Relaxed structures from a DFT study of a vacancy of Si next to interstitial F in Si (Fd-3m)

They can include metastable forms, forms that only their symmetry keeps from distorting, and reference structures, such as a clean host or a free molecule. Many lattices were held, and may come from another functional. Learned potentials proposed many of the starting structures, and made any amorphous part.

A supercell with the defect (1 F and 215 Si atoms, charge +1), relaxed in r2SCAN:
216
Lattice="16.3327 0 0 0 0 16.3327 0 -16.3327 0" pbc="T T T"
Si 11.572 -15.65 0.68
Si 0.68 -15.649 0.684
Si 6.135 -15.642 0.693
Si 3.407 -12.913 0.693
Si 8.85 -12.927 0.683
Si 14.293 -12.93 0.679
Si 0.68 -10.21 0.674
Si 6.127 -10.205 0.68
Si 11.57 -10.207 0.68
Si 3.404 -7.489 0.683
Si 8.847 -7.484 0.679
Si 14.289 -7.489 0.678
Si 0.68 -4.765 0.685
Si 6.128 -4.764 0.683
Si 11.567 -4.765 0.675
Si 3.408 -2.036 0.687
Si 8.864 -2.039 0.692
Si 14.288 -2.04 0.684
Si 4.767 -14.281 2.045
Si 10.211 -14.291 2.042
Si 15.651 -14.29 2.044
Si 2.039 -11.563 2.048
Si 7.487 -11.566 2.042
Si 12.931 -11.57 2.04
Si 15.651 -8.854 2.034
Si 4.764 -8.849 2.045
Si 10.207 -8.846 2.04
Si 2.043 -6.128 2.04
Si 7.487 -6.126 2.043
Si 12.924 -6.127 2.033
Si 4.768 -3.402 2.041
Si 10.214 -3.405 2.047
Si 15.649 -3.402 2.04
Si 2.042 -0.676 2.041
Si 7.497 -0.678 2.045
Si 12.928 -0.68 2.045
Si 14.29 -15.653 3.404
Si 3.404 -15.647 3.399
Si 8.852 -15.65 3.408
Si 0.68 -12.934 3.406
Si 6.128 -12.925 3.408
Si 11.571 -12.931 3.404
Si 3.404 -10.209 3.407
Si 8.846 -10.207 3.404
Si 14.291 -10.212 3.402
Si 0.678 -7.495 3.391
Si 6.125 -7.487 3.404
Si 11.565 -7.486 3.402
Si 3.403 -4.764 3.396
Si 8.843 -4.764 3.406
Si 14.282 -4.766 3.391
Si 0.681 -2.041 3.397
Si 6.131 -2.04 3.398
Si 11.568 -2.041 3.407
Si 15.639 -6.138 4.738
Si 4.772 -0.672 4.749
Si 2.045 -14.296 4.767
Si 7.489 -14.289 4.766
Si 12.93 -14.294 4.767
Si 4.763 -11.569 4.77
Si 10.208 -11.57 4.764
Si 15.652 -11.575 4.764
Si 2.035 -8.85 4.759
Si 12.926 -8.851 4.76
Si 7.483 -8.847 4.767
Si 4.761 -6.121 4.762
Si 10.202 -6.125 4.764
Si 2.042 -3.402 4.753
Si 7.481 -3.4 4.767
Si 12.926 -3.409 4.758
Si 10.208 -0.682 4.771
Si 15.656 -0.684 4.762
Si 0.682 -15.665 6.129
Si 6.126 -15.652 6.123
Si 11.572 -15.656 6.131
Si 3.403 -12.936 6.129
Si 8.848 -12.929 6.127
Si 14.293 -12.939 6.128
Si 0.68 -10.215 6.122
Si 6.122 -10.205 6.131
Si 11.567 -10.211 6.125
Si 3.404 -7.492 6.113
Si 8.839 -7.484 6.128
Si 14.287 -7.49 6.117
Si 0.666 -4.78 6.082
Si 6.112 -4.762 6.129
Si 11.562 -4.764 6.122
Si 3.41 -2.035 6.099
Si 8.841 -2.042 6.129
Si 14.285 -2.041 6.112
Si 4.762 -14.3 7.488
Si 10.206 -14.295 7.489
Si 15.661 -14.302 7.49
Si 2.042 -11.572 7.485
Si 7.483 -11.571 7.489
Si 12.929 -11.575 7.486
Si 15.643 -8.858 7.474
Si 4.756 -8.839 7.49
Si 10.203 -8.848 7.485
Si 2.012 -6.131 7.455
Si 7.475 -6.116 7.489
Si 12.919 -6.134 7.474
Si 4.735 -3.388 7.49
Si 10.205 -3.402 7.485
Si 15.645 -3.434 7.453
Si 2.057 -0.708 7.489
Si 7.477 -0.683 7.489
Si 12.939 -0.689 7.49
Si 8.841 -15.655 8.849
Si 14.326 -15.687 8.849
Si 0.683 -12.934 8.848
Si 6.122 -12.936 8.849
Si 11.575 -12.941 8.847
Si 3.403 -10.212 8.846
Si 8.836 -10.203 8.847
Si 14.29 -10.215 8.845
Si 0.685 -7.509 8.825
Si 6.09 -7.452 8.848
Si 11.562 -7.487 8.845
Si 3.332 -4.756 8.776
Si 8.843 -4.761 8.848
Si 14.268 -4.76 8.825
Si 0.686 -2.11 8.772
Si 11.565 -2.041 8.846
Si 3.399 -15.663 8.853
Si 6.113 -2.046 8.853
Si 15.632 -6.146 10.148
Si 2.046 -14.292 10.208
Si 7.481 -14.296 10.212
Si 12.95 -14.309 10.207
Si 4.766 -11.569 10.207
Si 10.206 -11.571 10.208
Si 15.653 -11.573 10.205
Si 2.04 -8.853 10.204
Si 12.925 -8.852 10.199
Si 7.468 -8.828 10.207
Si 4.698 -6.057 10.205
Si 10.204 -6.124 10.205
Si 7.484 -3.398 10.208
Si 12.924 -3.404 10.204
Si 4.748 -0.696 10.22
Si 10.208 -0.678 10.207
Si 15.72 -0.747 10.207
F 2.408 -3.006 11.035
Si 0.695 -15.659 11.569
Si 6.118 -15.659 11.579
Si 11.571 -15.652 11.566
Si 3.405 -12.93 11.568
Si 8.844 -12.933 11.571
Si 14.294 -12.934 11.568
Si 0.682 -10.213 11.566
Si 6.125 -10.206 11.566
Si 11.567 -10.21 11.571
Si 3.408 -7.491 11.554
Si 8.843 -7.483 11.568
Si 14.283 -7.494 11.576
Si 11.564 -4.762 11.566
Si 6.117 -4.75 11.568
Si 8.847 -2.039 11.568
Si 14.286 -2.037 11.555
Si 0.519 -4.925 11.695
Si 3.474 -1.964 11.747
Si 4.771 -14.28 12.934
Si 10.214 -14.287 12.929
Si 15.655 -14.297 12.923
Si 2.044 -11.57 12.928
Si 7.491 -11.563 12.929
Si 12.933 -11.569 12.927
Si 4.768 -8.845 12.926
Si 10.207 -8.844 12.927
Si 15.659 -8.848 12.924
Si 2.085 -6.127 12.935
Si 7.479 -6.122 12.923
Si 12.929 -6.118 12.924
Si 10.207 -3.4 12.928
Si 15.651 -3.359 12.936
Si 7.497 -0.674 12.934
Si 12.932 -0.677 12.926
Si 4.826 -3.394 12.997
Si 2.05 -0.613 13.002
Si 14.293 -15.651 14.288
Si 3.426 -15.607 14.338
Si 8.855 -15.645 14.292
Si 0.683 -12.933 14.287
Si 6.132 -12.921 14.293
Si 11.572 -12.927 14.291
Si 3.404 -10.206 14.285
Si 8.85 -10.205 14.291
Si 14.292 -10.208 14.289
Si 0.675 -7.485 14.291
Si 6.125 -7.484 14.288
Si 11.569 -7.485 14.289
Si 8.844 -4.762 14.287
Si 14.292 -4.77 14.291
Si 3.416 -4.749 14.312
Si 0.695 -2.028 14.312
Si 6.167 -2.019 14.335
Si 11.571 -2.041 14.285
Si 15.654 -11.571 15.646
Si 2.049 -8.847 15.65
Si 12.931 -8.846 15.647
Si 10.206 -6.123 15.646
Si 2.041 -14.266 15.676
Si 7.491 -14.286 15.653
Si 12.933 -14.29 15.65
Si 4.766 -11.562 15.651
Si 10.21 -11.567 15.652
Si 7.487 -8.844 15.65
Si 4.768 -6.131 15.658
Si 15.656 -6.122 15.652
Si 2.044 -3.4 15.667
Si 7.509 -3.403 15.675
Si 12.93 -3.396 15.65
Si 4.776 -0.669 15.672
Si 10.215 -0.679 15.651
Si 15.646 -0.676 15.658

A supercell with the defect (1 F and 63 Si atoms, charge +1), relaxed in r2SCAN:
64
Lattice="10.8884 0 0 0 0 10.8885 0 -10.8885 0" pbc="T T T"
F 2.377 -3.046 0.161
Si 0.694 -10.223 0.673
Si 6.118 -10.214 0.683
Si 3.411 -7.487 0.66
Si 8.843 -7.49 0.696
Si 6.109 -4.75 0.672
Si 8.844 -2.033 0.66
Si 3.451 -1.987 0.848
Si 0.474 -4.969 0.886
Si 10.217 -8.859 2.026
Si 4.776 -8.831 2.033
Si 7.473 -6.115 2.026
Si 7.501 -0.668 2.033
Si 2.096 -6.145 2.066
Si 4.819 -3.397 2.1
Si 10.187 -3.348 2.066
Si 2.048 -0.62 2.104
Si 3.431 -10.167 3.431
Si 8.852 -10.203 3.403
Si 0.671 -7.505 3.403
Si 6.131 -7.48 3.403
Si 8.828 -4.774 3.403
Si 3.417 -4.748 3.426
Si 0.696 -2.026 3.426
Si 6.163 -2.015 3.428
Si 10.196 -6.137 4.743
Si 2.048 -8.832 4.779
Si 7.489 -8.844 4.763
Si 4.77 -6.126 4.771
Si 2.045 -3.399 4.774
Si 7.498 -3.397 4.778
Si 4.786 -0.659 4.769
Si 10.206 -0.674 4.772
Si 0.684 -10.212 6.128
Si 6.135 -10.198 6.139
Si 3.411 -7.484 6.133
Si 8.843 -7.49 6.127
Si 0.663 -4.781 6.091
Si 6.121 -4.761 6.127
Si 3.418 -2.027 6.106
Si 8.847 -2.034 6.132
Si 10.21 -8.855 7.484
Si 4.761 -8.846 7.498
Si 2.023 -6.117 7.462
Si 7.478 -6.123 7.483
Si 4.751 -3.389 7.48
Si 10.214 -3.421 7.461
Si 2.056 -0.693 7.48
Si 7.487 -0.684 7.499
Si 8.876 -10.237 8.849
Si 0.698 -7.503 8.829
Si 6.096 -7.458 8.849
Si 3.326 -4.719 8.777
Si 8.829 -4.746 8.829
Si 0.723 -2.117 8.775
Si 3.4 -10.219 8.851
Si 6.112 -2.043 8.851
Si 10.197 -6.135 10.141
Si 2.046 -8.853 10.205
Si 7.486 -8.847 10.202
Si 4.69 -6.047 10.196
Si 7.479 -3.397 10.204
Si 10.286 -0.755 10.198
Si 4.74 -0.703 10.22

A supercell with the defect (1 F and 63 Si atoms, charge +1), relaxed in HSE06:
64
Lattice="10.8884 0 0 0 0 10.8885 0 -10.8885 0" pbc="T T T"
F 2.391 -3.065 0.203
Si 0.697 -10.23 0.665
Si 6.117 -10.214 0.683
Si 3.409 -7.478 0.653
Si 8.838 -7.494 0.696
Si 6.101 -4.745 0.666
Si 8.853 -2.033 0.652
Si 0.449 -4.993 0.917
Si 3.458 -1.988 0.863
Si 10.217 -8.867 2.017
Si 4.776 -8.823 2.028
Si 7.465 -6.115 2.018
Si 7.509 -0.666 2.028
Si 2.097 -6.153 2.078
Si 4.831 -3.394 2.11
Si 10.178 -3.345 2.077
Si 2.048 -0.615 2.108
Si 3.432 -10.158 3.43
Si 8.853 -10.202 3.402
Si 0.665 -7.516 3.403
Si 6.129 -7.479 3.402
Si 8.816 -4.778 3.402
Si 3.419 -4.746 3.429
Si 0.697 -2.025 3.429
Si 6.176 -2.01 3.432
Si 10.187 -6.145 4.735
Si 2.045 -8.834 4.785
Si 7.489 -8.842 4.762
Si 4.769 -6.126 4.772
Si 2.046 -3.397 4.774
Si 7.499 -3.397 4.786
Si 10.205 -0.674 4.772
Si 4.794 -0.649 4.761
Si 0.683 -10.215 6.132
Si 6.137 -10.193 6.142
Si 3.409 -7.481 6.136
Si 8.84 -7.491 6.131
Si 0.655 -4.787 6.076
Si 6.117 -4.76 6.132
Si 3.425 -2.017 6.094
Si 8.851 -2.034 6.137
Si 10.21 -8.856 7.485
Si 4.761 -8.842 7.5
Si 2.016 -6.111 7.453
Si 7.476 -6.121 7.485
Si 4.748 -3.38 7.473
Si 10.221 -3.425 7.455
Si 2.063 -0.695 7.474
Si 7.489 -0.682 7.499
Si 0.7 -7.501 8.828
Si 3.267 -4.656 8.768
Si 8.83 -4.743 8.828
Si 0.791 -2.179 8.771
Si 3.401 -10.22 8.851
Si 8.888 -10.249 8.853
Si 6.084 -7.444 8.853
Si 6.111 -2.041 8.851
Si 10.192 -6.139 10.14
Si 2.048 -8.852 10.203
Si 7.483 -8.849 10.198
Si 4.659 -6.013 10.182
Si 7.48 -3.395 10.202
Si 10.319 -0.785 10.181
Si 4.739 -0.704 10.223

A supercell with the defect (1 F and 63 Si atoms, charge +1), relaxed in PBEsol:
64
Lattice="10.8884 0 0 0 0 10.8885 0 -10.8885 0" pbc="T T T"
F 2.396 -3.05 0.107
Si 0.693 -10.228 0.667
Si 6.123 -10.207 0.686
Si 3.412 -7.485 0.661
Si 8.85 -7.481 0.692
Si 6.103 -4.75 0.667
Si 8.844 -2.028 0.661
Si 3.461 -1.983 0.847
Si 0.491 -4.95 0.867
Si 10.218 -8.861 2.019
Si 4.777 -8.828 2.035
Si 7.47 -6.114 2.018
Si 7.502 -0.665 2.035
Si 2.096 -6.143 2.067
Si 4.821 -3.399 2.103
Si 10.187 -3.344 2.066
Si 2.045 -0.622 2.103
Si 3.432 -10.168 3.431
Si 8.855 -10.199 3.403
Si 0.67 -7.51 3.398
Si 6.133 -7.477 3.403
Si 8.824 -4.775 3.396
Si 3.416 -4.748 3.429
Si 0.696 -2.027 3.429
Si 6.165 -2.012 3.432
Si 10.19 -6.143 4.734
Si 2.044 -8.836 4.784
Si 7.489 -8.843 4.764
Si 4.769 -6.126 4.773
Si 2.044 -3.4 4.78
Si 7.498 -3.4 4.783
Si 4.784 -0.66 4.771
Si 10.206 -0.674 4.773
Si 0.684 -10.22 6.136
Si 6.135 -10.197 6.14
Si 3.412 -7.484 6.134
Si 8.842 -7.49 6.129
Si 0.656 -4.788 6.084
Si 6.114 -4.76 6.135
Si 3.417 -2.026 6.112
Si 8.848 -2.033 6.134
Si 10.209 -8.857 7.485
Si 4.759 -8.847 7.501
Si 2.02 -6.116 7.459
Si 7.475 -6.123 7.485
Si 4.741 -3.392 7.492
Si 10.216 -3.422 7.459
Si 2.051 -0.703 7.494
Si 7.486 -0.684 7.5
Si 0.699 -7.505 8.827
Si 3.288 -4.698 8.796
Si 8.826 -4.743 8.827
Si 0.748 -2.158 8.799
Si 3.4 -10.22 8.854
Si 8.879 -10.242 8.851
Si 6.091 -7.454 8.851
Si 6.112 -2.042 8.853
Si 10.202 -6.129 10.133
Si 2.047 -8.852 10.207
Si 7.49 -8.842 10.201
Si 4.677 -6.039 10.19
Si 7.479 -3.395 10.206
Si 10.293 -0.767 10.191
Si 4.749 -0.694 10.223

A supercell with the defect (1 F and 63 Si atoms, charge +1), relaxed in RPBE:
64
Lattice="10.8884 0 0 0 0 10.8885 0 -10.8885 0" pbc="T T T"
F 2.382 -3.065 0.166
Si 0.696 -10.234 0.661
Si 6.122 -10.209 0.684
Si 3.412 -7.478 0.652
Si 8.847 -7.485 0.693
Si 6.098 -4.747 0.66
Si 8.853 -2.03 0.652
Si 0.468 -4.974 0.895
Si 3.466 -1.977 0.866
Si 10.219 -8.867 2.014
Si 4.776 -8.822 2.028
Si 7.464 -6.114 2.013
Si 7.509 -0.666 2.029
Si 2.096 -6.15 2.073
Si 4.832 -3.397 2.111
Si 10.18 -3.346 2.072
Si 2.046 -0.612 2.11
Si 3.434 -10.156 3.433
Si 8.855 -10.199 3.402
Si 0.668 -7.517 3.399
Si 6.132 -7.477 3.401
Si 8.815 -4.777 3.399
Si 3.418 -4.747 3.428
Si 0.696 -2.026 3.427
Si 6.176 -2.009 3.433
Si 10.183 -6.149 4.73
Si 2.045 -8.833 4.791
Si 7.488 -8.843 4.763
Si 4.769 -6.126 4.772
Si 2.044 -3.399 4.776
Si 7.499 -3.399 4.79
Si 4.791 -0.653 4.764
Si 10.206 -0.674 4.772
Si 0.683 -10.22 6.137
Si 6.137 -10.195 6.143
Si 3.412 -7.48 6.139
Si 8.84 -7.493 6.131
Si 0.651 -4.792 6.073
Si 6.113 -4.761 6.136
Si 3.423 -2.02 6.1
Si 8.852 -2.031 6.138
Si 10.208 -8.859 7.487
Si 4.761 -8.844 7.504
Si 2.017 -6.109 7.455
Si 7.474 -6.124 7.487
Si 4.74 -3.387 7.484
Si 10.223 -3.425 7.455
Si 2.056 -0.704 7.485
Si 7.488 -0.682 7.503
Si 0.701 -7.503 8.825
Si 8.829 -4.741 8.825
Si 3.247 -4.648 8.787
Si 0.797 -2.199 8.789
Si 8.889 -10.251 8.857
Si 3.4 -10.221 8.851
Si 6.082 -7.444 8.856
Si 6.11 -2.043 8.851
Si 10.199 -6.132 10.132
Si 2.048 -8.852 10.204
Si 7.488 -8.844 10.199
Si 4.653 -6.012 10.176
Si 7.479 -3.395 10.204
Si 10.321 -0.791 10.176
Si 4.745 -0.699 10.223
